Relaxed crystal structures

Sm(SeO3)F (P21/m), relaxed in r2SCAN:
{"group": "P2_1/m", "cell": {"a": 4.524, "b": 7.179, "c": 6.654, "beta": 96.99}, "sites": [["Sm", "2e", 0.0441, 0.25, 0.1367], ["Se", "2e", 0.8154, 0.25, 0.6474], ["O", "2e", 0.0753, 0.25, 0.4891], ["O", "4f", 0.0678, 0.5762, 0.1826], ["F", "2e", 0.5444, 0.25, 0.1487]]}

Si2O3F2 (Fdd2), relaxed in r2SCAN:
{"group": "Fdd2", "cell": {"a": 17.549, "b": 8.705, "c": 5.498}, "sites": [["Si", "16b", 0.0773, 0.0751, 0.902], ["O", "8a", 0, 0, 0.0039], ["O", "16b", 0.1096, 0.1963, 0.0949], ["F", "16b", 0.0585, 0.1612, 0.6551]]}

Be7O6F2 (Cm), relaxed in r2SCAN:
{"group": "Cm", "cell": {"a": 9.949, "b": 2.695, "c": 9.297, "beta": 114.44}, "sites": [["Be", "2a", 0, 0.5, 0.255], ["Be", "2a", -0.0198, 0, 0.4924], ["Be", "2a", -0.0356, 0.5, 0.734], ["Be", "2a", 0.2422, 0, 0.2837], ["Be", "2a", 0.2278, 0.5, 0.5331], ["Be", "2a", 0.2098, 0, 0.778], ["Be", "2a", 0.1865, 0.5, 0.0184], ["O", "2a", 0.1977, 0, 0.099], ["O", "2a", 0.18, 0.5, 0.3422], ["O", "2a", 0.1633, 0, 0.5863], ["O", "2a", 0.1474, 0.5, 0.8315], ["F", "2a", 0.9517, 0, 0.1567], ["O", "2a", 0.928, 0.5, 0.3834], ["O", "2a", 0.9115, 0, 0.6259], ["F", "2a", 0.886, 0.5, 0.8519]]}

Be2OF2 (P-6m2), relaxed in r2SCAN:
{"group": "P-6m2", "cell": {"a": 7.484, "c": 2.693}, "sites": [["Be", "3j", 0.1277, 0.8723, 0], ["Be", "3k", 0.7976, 0.2024, 0.5], ["O", "3j", 0.8724, 0.1276, 0], ["F", "3k", 0.1906, 0.8094, 0.5], ["F", "3k", 0.5585, 0.4415, 0.5]]}

Be3OF4 (Amm2), relaxed in r2SCAN:
{"group": "Amm2", "cell": {"a": 5.424, "b": 12.471, "c": 4.411}, "sites": [["Be", "4d", 0, 0.1903, 0], ["Be", "8f", 0.2455, 0.1206, 0.5025], ["O", "4d", 0, 0.1841, 0.3678], ["F", "8f", 0.2268, 0.132, 0.8568], ["F", "4e", 0.5, 0.1667, 0.4061], ["F", "4c", 0.2413, 0, 0.4196]]}

Be3OF4 (Ima2), relaxed in r2SCAN:
{"group": "Ima2", "cell": {"a": 5.423, "b": 12.43, "c": 4.412}, "sites": [["Be", "4b", 0.25, 0.19, 0], ["Be", "8c", 0.4967, 0.1209, 0.5023], ["O", "4b", 0.25, 0.1837, 0.3678], ["F", "8c", 0.4768, 0.1315, 0.8566], ["F", "4b", 0.75, 0.1689, 0.4073], ["F", "4a", 0, 0, 0.4183]]}

Be3OF4 (P2/m), relaxed in r2SCAN:
{"group": "P2/m", "cell": {"a": 4.586, "b": 5.409, "c": 6.622, "beta": 108.34}, "sites": [["Be", "2m", 0.3786, 0, 0.6202], ["Be", "4o", 0.0598, 0.2441, 0.2438], ["O", "2m", 0.2567, 0, 0.3539], ["F", "2i", 0, 0.2431, 0], ["F", "2n", 0.2003, 0.5, 0.3285], ["F", "4o", 0.2611, 0.2267, 0.7148]]}
